Relaxed structures: amorphous N51Si49 at 2.551 g/cm³

A learned potential made each cell by melting and quenching, and DFT then relaxed it at 0 K.

A cell of the glass, at a fixed density (N50Si48), relaxed in r2SCAN+rVV10:
98
Lattice="11.0066 0 0 0 11.0066 0 0 0 11.0066" pbc="T T T"
Si 8.143 8.918 0.084
N 0.832 5.313 0.208
Si 2.126 1.596 0.314
Si 10.669 6.596 0.482
N 0.603 0.67 0.619
Si 5.225 2.015 0.56
N 4.207 9.68 0.601
Si 4.932 4.817 0.9
N 6.876 8.183 0.899
N 9.588 9.491 0.851
N 3.62 1.254 1.143
N 1.469 2.93 1.119
Si 6.878 6.334 1.443
N 2.312 7.991 1.37
Si 1.699 4.528 1.522
Si 5.48 8.951 1.524
Si 0.05 2.039 1.603
N 3.315 5.269 1.702
Si 4.075 10.821 1.934
N 10.675 7.201 2.2
Si 3.287 6.87 2.263
N 4.827 7.653 2.51
Si 10.126 8.872 2.512
N 5.708 10.41 2.518
Si 1.951 8.838 2.824
N 0.521 9.747 3.041
N 7.331 6.765 3.102
N 0.892 4.609 3.182
N 3.161 9.979 3.19
N 0.566 1.729 3.289
Si 0.365 6.218 3.542
N 2.202 7.202 3.747
Si 5.895 7.46 3.855
N 9.089 8.897 3.919
Si 0.625 0.168 4.089
Si 8.609 7.202 4.214
Si 6.157 10.541 4.208
Si 0.82 3.136 4.394
N 10.075 6.289 4.637
N 6.376 8.899 4.785
N 7.551 0.301 4.94
Si 3.378 10.209 4.89
N 5.005 6.532 4.968
N 4.804 0.178 5.101
N 1.995 0.188 5.183
N 10.315 0.163 5.194
Si 8.911 10.187 5.176
Si 7.484 3.872 5.345
Si 3.273 6.963 5.309
N 2.18 3.069 5.597
N 7.879 6.707 5.692
N 3.456 8.664 5.846
Si 9.194 5.488 6.018
Si 6.263 6.22 6.132
Si 7.596 1.668 6.164
Si 10.453 1.653 6.177
Si 2.206 1.439 6.346
N 2.675 5.851 6.344
Si 6.752 8.995 6.528
N 6.354 4.646 6.667
Si 5.049 0.446 6.822
N 8.413 9.49 6.774
Si 2.563 4.307 6.921
N 9.042 1.496 7.142
N 6.356 1.426 7.35
N 0.765 1.546 7.324
N 3.535 1.017 7.377
N 6.12 7.528 7.358
Si 4.377 8.552 7.364
N 5.482 9.88 7.375
N 3.898 3.628 7.89
Si 5.532 4.251 8.122
N 1.32 4.157 8.265
Si 9.823 6.31 8.273
N 10.295 8.063 8.418
Si 9.143 9.328 8.367
Si 0.888 2.553 8.735
Si 9.283 1.324 8.836
Si 3.696 2.11 8.751
Si 6.465 2.288 8.914
Si 6.923 7.213 9.03
N 1.739 6.888 9.08
N 8.284 6.102 9.17
Si 3.38 7.434 9.201
N 9.805 10.705 9.298
Si 0.877 5.413 9.358
N 7.822 8.775 9.436
N 10.384 2.498 9.513
N 2.248 1.937 9.649
Si 0.484 7.934 9.662
N 5.039 1.798 9.781
N 7.976 2.043 9.754
Si 5.106 5.958 9.776
N 1.195 9.394 10.306
Si 9.195 3.032 10.71
Si 10.857 10.411 10.76
Si 8.606 5.511 10.852
Si 2.823 8.839 10.947

A cell of the glass, at a fixed density (N52Si50), relaxed in r2SCAN+rVV10:
102
Lattice="11.1554 0 0 0 11.1554 0 0 0 11.1554" pbc="T T T"
Si 4.041 9.283 0.193
Si 4.078 0.96 0.321
Si 3.724 3.871 0.595
N 10.776 3.483 0.81
N 7.776 4.269 0.789
N 7.934 10.383 0.851
Si 9.086 2.98 1.126
Si 8.586 8.687 1.076
N 5.637 6.366 1.17
N 2.581 9.249 1.165
N 2.632 0.87 1.344
N 5.383 9.225 1.269
Si 1.607 10.682 1.31
N 5.496 0.894 1.366
N 2.306 3.596 1.624
Si 10.84 6.447 1.599
N 5.118 3.757 1.652
Si 6.408 10.592 1.701
Si 6.395 4.913 1.83
Si 0.729 4.408 1.881
Si 5.87 7.786 2.087
N 7.551 8.072 2.402
Si 5.344 2.25 2.464
N 0.41 7.809 2.481
Si 2.472 2.088 2.55
Si 1.94 8.602 2.646
Si 10.467 9.138 2.711
N 0.972 10.169 3.057
N 3.943 1.963 3.42
N 6.788 10.447 3.445
N 6.652 2.281 3.521
N 2.747 6.224 3.5
N 5.148 7.532 3.638
N 1.312 1.604 3.744
N 0.709 4.216 3.727
N 6.689 5.133 3.666
Si 9.184 2.447 3.872
Si 7.706 8.944 3.871
Si 3.475 7.647 4.018
N 9.418 9.445 4.115
Si 6.865 0.766 4.362
Si 1.845 5.252 4.388
Si 1.359 0.053 4.544
Si 0.274 2.748 4.538
Si 7.291 3.666 4.462
Si 6.038 6.484 4.71
N 8.575 0.959 4.753
Si 3.981 1.387 5.052
N 7.225 7.858 5.258
Si 9.531 10.745 5.269
N 2.965 11.02 5.336
N 5.557 0.86 5.503
N 11.134 0.129 5.711
N 3.365 7.996 5.761
N 3.677 2.89 5.969
N 2.148 5.206 6.05
N 4.926 5.705 5.988
N 6.744 3.586 6.116
N 0.765 2.725 6.259
Si 5.067 3.968 6.453
Si 3.78 9.569 6.462
Si 3.371 6.418 6.554
Si 2.237 3.567 6.704
N 8.641 10.148 6.748
Si 7.174 8.765 6.758
N 5.679 9.641 6.84
Si 5.536 0.225 7.136
Si 0.081 1.348 7.146
N 6.879 1.16 7.827
N 9.593 1.65 7.814
Si 6.857 2.936 7.806
Si 8.388 0.412 7.886
N 5.26 3.453 8.124
N 3.122 9.598 8.062
N 2.936 6.563 8.242
N 7.963 8.13 8.224
N 2.667 3.7 8.371
Si 9.322 9.251 8.368
Si 3.542 0.136 8.748
Si 3.959 2.586 8.944
N 7.933 3.582 9.007
Si 2.824 8.146 9.003
Si 1.188 1.011 9.257
Si 9.353 2.62 9.332
Si 2.474 5.167 9.279
N 8.689 10.614 9.262
Si 0.317 8.474 9.56
N 0.798 5.023 9.821
Si 7.897 7.274 9.78
N 9.103 5.999 9.935
N 6.545 6.115 9.874
Si 0.191 3.372 10.237
Si 7.781 4.863 10.231
N 4.081 7.923 10.286
Si 10.799 6.325 10.41
N 4.057 10.775 10.415
N 3.686 5.199 10.609
N 3.971 2.498 10.698
Si 4.972 6.414 10.688
Si 0.059 10.576 10.736
Si 8.949 0.061 10.888
N 8.894 1.795 10.89

A cell of the glass, at a fixed density (N50Si48), relaxed in r2SCAN+rVV10:
98
Lattice="11.0066 0 0 0 11.0066 0 0 0 11.0066" pbc="T T T"
Si 10.072 3.334 0.31
Si 9.147 5.419 0.603
Si 0.445 7.345 0.67
N 6.804 1.888 0.779
Si 2.462 9.616 0.794
Si 8.175 0.838 1.042
N 9.551 1.889 1.154
N 7.425 8.265 1.191
N 2.336 1.868 1.286
Si 3.649 3.013 1.428
N 1.677 6.298 1.411
N 3.694 8.426 1.464
Si 5.467 8.781 1.486
N 0.22 3.658 1.67
N 10.464 8.354 1.822
Si 6.586 3.231 1.937
Si 8.815 7.84 2.204
N 1.626 10.397 2.167
Si 1.354 4.817 2.313
N 9.142 6.08 2.307
N 5.01 2.845 2.527
N 2.973 4.198 2.54
Si 2.842 7.247 2.462
Si 10.296 2.492 2.632
N 8.002 0.231 2.695
Si 1.805 1.088 2.722
Si 0.557 9.23 2.949
N 5.698 9.35 3.097
N 0.24 1.361 3.518
N 1.636 7.997 3.455
Si 7.276 9.879 3.555
N 8.375 8.551 3.726
Si 3.899 3.281 3.782
Si 8.35 3.358 3.818
N 0.645 5.294 3.82
Si 9.938 5.698 3.902
N 2.739 1.921 4.042
Si 8.13 1.082 4.285
N 10.819 9.787 4.428
Si 4.535 9.219 4.473
Si 1.076 6.828 4.605
Si 3.921 6.986 4.801
N 8.905 4.709 4.945
N 10.383 7.088 4.883
Si 9.611 8.589 4.948
Si 10.915 0.445 4.993
N 7.146 10.81 5.039
N 4.813 3.744 5.2
N 9.347 0.755 5.53
Si 2.466 1.669 5.751
N 2.364 6.871 5.774
Si 5.214 5.221 6.138
N 4.012 1.037 6.174
N 1.046 0.894 6.301
Si 8.309 10.599 6.333
Si 4.703 10.485 6.423
Si 4.567 2.609 6.528
N 8.842 8.944 6.466
N 2.81 3.073 6.793
Si 8.644 5.037 6.751
N 6.869 4.995 6.936
N 6.09 2.326 7.319
Si 2.509 7.188 7.525
N 8.812 3.611 7.846
N 9.418 6.36 7.775
N 7.892 0.072 7.934
Si 6.229 0.634 7.88
Si 7.055 3.58 8.023
Si 8.917 8.098 8.047
Si 3.27 9.447 8.006
Si 1.012 0.712 8.138
Si 3.971 5.481 8.232
Si 2.161 3.568 8.321
N 0.982 7.259 8.433
N 1.606 10.108 8.419
N 0.457 4.245 8.503
N 10.396 1.135 8.737
Si 10.857 5.974 8.833
Si 10.146 3.004 8.873
N 9.987 9.246 8.915
N 2.014 1.894 9.115
Si 9.2 10.862 9.132
N 7.493 8.079 9.191
Si 0.689 8.858 9.195
Si 6.354 6.628 9.27
N 5.521 0.741 9.447
N 6.621 3.581 9.688
Si 4.603 10.311 9.891
Si 5.782 2.186 10.409
Si 2.808 1.481 10.648
N 10.42 6.346 10.595
Si 7.392 9.126 10.677
N 8.353 10.661 10.695
N 4.156 2.637 10.83
N 1.291 8.662 10.848
Si 6.905 4.943 10.899
N 5.693 9.461 10.928
N 3.254 10.818 10.85

A cell of the glass, at a fixed density (N52Si50), relaxed in r2SCAN+rVV10:
102
Lattice="11.1554 0 0 0 11.1554 0 0 0 11.1554" pbc="T T T"
N 6.319 9.873 0.033
Si 6.339 3.805 0.077
N 1.927 4.609 0.269
N 0.585 2.202 0.435
Si 10.483 9.262 0.506
Si 7.443 6.473 0.567
Si 0.337 3.898 0.728
N 10.994 10.9 0.691
N 6.196 1.57 0.839
Si 7.715 9.356 0.878
Si 2.065 1.381 1.014
Si 3.386 4.148 1.042
N 3.49 2.414 1.179
N 7.309 4.775 1.166
Si 7.901 1.24 1.369
Si 0.611 6.871 1.585
N 7.789 7.754 1.705
N 8.084 10.702 1.846
N 10.585 8.221 1.905
Si 4.932 1.944 2.043
N 8.15 2.423 2.623
N 3.373 4.927 2.645
N 1.826 1.027 2.742
Si 7.261 3.948 2.741
N 5.6 3.379 2.784
Si 9.161 7.638 2.855
Si 0.014 4.127 3.05
N 4.477 0.772 3.183
Si 1.802 5.614 3.292
N 9.873 0.448 3.472
Si 8.638 10.409 3.468
Si 0.324 0.997 3.641
Si 5.224 10.396 3.614
Si 4.424 4.154 3.799
Si 9.516 5.53 4.017
Si 3.055 1.351 4.077
Si 8.679 1.585 4.052
N 0.065 2.674 4.053
N 7.759 4.929 4.085
N 8.668 8.811 4.084
N 7.577 0.248 4.384
N 3.557 2.927 4.727
N 5.208 4.762 5.259
N 8.956 2.46 5.443
N 5.148 10.539 5.399
N 2.587 0.496 5.517
Si 6.895 5.219 5.59
Si 1.694 6.093 5.622
Si 0.859 0.195 5.689
Si 10.673 2.898 5.708
Si 4.06 7.708 5.767
Si 8.038 8.631 5.802
Si 6.783 10.86 5.803
N 3.029 9.125 6.046
Si 4.078 3.761 6.233
Si 10.608 5.276 6.293
N 7.129 6.93 6.263
N 0.339 9.734 6.334
Si 3.729 10.657 6.342
Si 1.542 8.45 6.444
N 0.023 1.42 6.645
N 6.665 1.202 6.693
Si 7.926 2.445 6.763
N 7.302 4.074 6.919
Si 9.898 9.523 7.14
N 4.595 7.644 7.464
N 4.894 3.033 7.692
Si 6.219 7.12 7.767
Si 10.183 0.769 7.918
Si 5.436 1.332 7.919
N 4.124 0.162 7.984
N 8.885 1.954 8.179
N 1.775 8.183 8.17
Si 6.217 4.099 8.264
N 9.998 8.273 8.425
N 5.762 5.659 8.675
Si 3.391 7.884 8.72
N 7.026 8.226 8.898
Si 0.381 7.89 9.131
N 6.474 0.994 9.325
N 10.975 0.553 9.435
Si 7.902 1.968 9.574
Si 8.681 8.012 9.555
N 7.038 3.489 9.719
N 4.174 9.1 9.706
Si 3.806 10.826 9.746
N 0.422 6.306 9.763
N 3.298 6.54 9.856
Si 4.866 5.913 10.171
Si 5.787 8.598 10.186
Si 0.861 10.646 10.391
N 8.772 6.458 10.502
N 0.583 8.967 10.46
N 2.411 0.16 10.735
Si 5.767 0.309 10.712
Si 1.846 6.231 10.802
N 8.945 9.178 10.835
Si 10.348 5.719 10.876
Si 10.475 1.157 11.011
N 8.779 1.577 11.047
N 5.891 7.039 11.026
N 4.765 4.467 11.12

A cell of the glass, at a fixed density (N50Si48), relaxed in r2SCAN+rVV10:
98
Lattice="11.0066 0 0 0 11.0066 0 0 0 11.0066" pbc="T T T"
Si 10.642 8.066 0.058
Si 9.865 2.787 0.303
N 8.947 7.903 0.484
N 0.964 7.159 0.613
N 0 9.63 0.782
N 3.543 3.66 0.932
Si 5.1 6.503 0.878
N 6.276 7.698 0.904
N 9.98 1.2 0.955
N 3.872 7.795 0.97
Si 5.087 9.106 1.041
Si 1.012 5.624 1.5
Si 2.325 7.704 1.624
Si 7.729 7.867 1.708
N 5.501 5.248 2.073
Si 9.554 4.037 2.252
N 10.434 5.555 2.255
Si 4.329 3.964 2.47
N 2.309 6.21 2.504
Si 0.305 9.556 2.481
Si 10.166 1.315 2.663
N 1.882 8.939 2.735
N 7.98 6.569 2.83
N 8.02 3.91 3.04
N 10.644 2.959 3.105
N 0.296 0.143 3.157
Si 6.915 5.22 3.19
Si 9.671 6.757 3.287
N 10.255 8.438 3.396
Si 6.975 9.215 3.426
N 8.719 1.1 3.519
Si 5.466 2.114 3.458
Si 5.185 10.648 3.68
Si 3.255 6.225 3.953
N 3.593 4.515 4.072
Si 7.802 2.431 4.237
N 4.16 9.289 4.243
Si 5.161 7.84 4.261
Si 2.516 8.936 4.357
N 8.06 9.461 4.743
Si 10.652 3.296 4.826
Si 8.505 0.123 4.933
Si 0.501 0.287 4.864
N 6.183 5.023 4.904
Si 4.89 3.799 5.016
Si 9.696 9.007 5.016
N 2.458 7.275 5.149
N 1.75 10.177 5.294
N 0.717 1.965 5.4
N 9.044 3.133 5.397
N 10.997 4.985 5.466
Si 9.744 6.289 5.505
N 10.073 10.632 5.535
N 7.343 1.155 5.602
Si 5.805 0.415 5.772
N 5.719 7.57 5.978
Si 6.631 6.09 6.249
N 10.107 7.884 6.259
N 8.351 5.703 6.351
Si 8.722 4.031 6.819
Si 2.586 7.212 6.911
Si 2.279 10.197 6.938
Si 1.425 2.093 6.959
N 4.523 3.433 7.131
Si 0.51 5.017 7.101
N 5.904 10.256 7.09
N 2.733 0.935 7.216
Si 4.412 1.551 7.225
N 1.765 3.812 7.2
Si 5.129 8.734 7.161
N 3.321 8.837 7.18
N 0.996 6.701 7.609
N 7.478 3.218 7.679
N 6.136 5.597 7.847
N 3.552 6.063 7.792
Si 10.939 8.123 7.804
N 10.169 4.195 7.865
Si 3.172 4.369 7.946
N 0.839 9.758 7.899
Si 6.019 3.944 8.075
N 0.253 1.58 8.172
Si 5.97 0.287 8.566
Si 0.148 0.016 8.832
Si 4.985 6.464 8.807
N 5.409 8.114 8.768
Si 10.49 2.939 8.976
Si 7.394 2.263 9.149
N 10.113 8.263 9.349
N 3.038 3.884 9.581
N 5.908 3.258 9.685
N 8.998 2.531 9.813
Si 6.09 9.326 9.864
Si 8.556 8.971 10.106
N 4.9 5.71 10.367
N 0.373 3.244 10.452
Si 4.525 4.001 10.499
Si 1.938 3.926 10.999
Si 10.011 10.788 10.956

A cell of the glass, at a fixed density (N52Si50), relaxed in r2SCAN+rVV10:
102
Lattice="11.1554 0 0 0 11.1554 0 0 0 11.1554" pbc="T T T"
Si 9.941 4.338 0.016
N 8.901 5.859 0.127
N 8.918 8.806 0.061
N 6.288 1.107 0.223
N 1.89 6.419 0.231
N 0.497 8.818 0.261
Si 9.632 1.813 0.583
Si 10.237 9.804 0.63
Si 6.03 10.625 0.592
N 4.112 10.637 0.849
Si 2.935 5.209 0.974
N 2.277 1.991 1.139
Si 8.614 7.364 1.086
N 10.674 3.157 1.195
Si 1.242 7.641 1.256
Si 5.986 5.967 1.42
Si 6.929 2.231 1.504
N 8.527 1.208 1.713
N 4.252 6.082 1.721
N 6.918 7.442 1.706
Si 3.524 1.092 1.994
Si 1.075 2.949 1.952
N 6.893 10.178 2.025
N 2.529 8.288 2.106
N 1.827 4.511 2.21
Si 3.472 9.666 2.253
N 9.907 9.688 2.349
Si 8.482 10.844 2.507
N 0.336 6.925 2.609
Si 6.424 8.753 2.847
Si 3.667 7.237 2.905
Si 9.994 7.816 2.88
N 2.601 11.04 2.891
N 4.712 8.651 3.038
Si 5.309 1.76 3.291
Si 1.254 5.627 3.446
N 0.795 2.042 3.463
Si 6.647 5.135 3.618
Si 1.222 0.228 3.891
N 2.755 6.328 4.153
N 8.503 11.153 4.152
N 9.437 7.247 4.418
N 7.22 8.722 4.426
Si 4.918 3.703 4.531
Si 11.076 2.904 4.61
Si 7.666 7.028 4.647
N 0.339 4.592 4.717
Si 8.315 1.39 5.148
Si 7.128 3.482 5.272
Si 8.105 9.992 5.388
Si 3.522 5.436 5.516
N 9.953 2.098 5.589
Si 9.634 7.537 6.105
N 7.827 0.258 6.381
Si 0.495 5.03 6.44
N 9.428 9.249 6.383
N 7.953 6.814 6.462
N 2.199 5.227 6.694
N 10.949 6.661 6.858
Si 7.365 5.088 7.005
Si 5.176 5.929 7.206
Si 10.085 2.128 7.356
N 11.12 3.586 7.456
N 6.275 9.226 7.483
Si 6.72 7.659 7.679
Si 3.379 8.737 7.852
Si 9.9 10.139 7.887
Si 7.658 0.555 8.037
N 10.767 0.627 8.079
N 8.448 2.136 8.077
Si 0.416 7.46 8.3
Si 2.607 5.034 8.406
N 6.063 0.601 8.612
N 4.326 5.185 8.584
N 7.975 4.864 8.675
N 1.987 8.21 8.705
N 10.842 8.997 8.704
Si 5.674 10.07 8.782
N 8.506 10.404 8.852
Si 0.882 3.634 8.964
N 4.006 9.871 9.053
N 7.647 7.519 9.178
Si 7.857 3.24 9.269
N 6.102 3.169 9.585
Si 0.386 0.727 9.718
N 1.214 2.218 9.815
Si 1.041 9.186 9.8
Si 5.572 1.595 9.907
Si 1.08 6.059 9.905
Si 7.907 9.114 9.89
N 3.847 1.392 10.038
Si 5.069 4.513 10.007
Si 7.689 5.993 9.983
N 1.667 10.75 9.954
N 0.067 4.685 10.085
Si 3.339 10.905 10.23
N 6.342 9.655 10.373
N 8.955 3.016 10.597
Si 2.732 2.489 10.711
N 3.554 4.064 10.928
N 6.155 5.589 10.858
N 10.45 0.347 11.091
